Relaxed crystal structures

Na2AlH5 (C2/c), relaxed in r2SCAN:
{"group": "C2/c", "cell": {"a": 11.439, "b": 5.282, "c": 6.735, "beta": 122.94}, "sites": [["Al", "4a", 0, 0, 0], ["H", "4e", 0, 0.1304, 0.25], ["H", "8f", 0.174, 0.0883, 0.1254], ["H", "8f", 0.9473, 0.2887, 0.8716], ["Na", "8f", 0.3405, -0.0138, 0.5102]]}
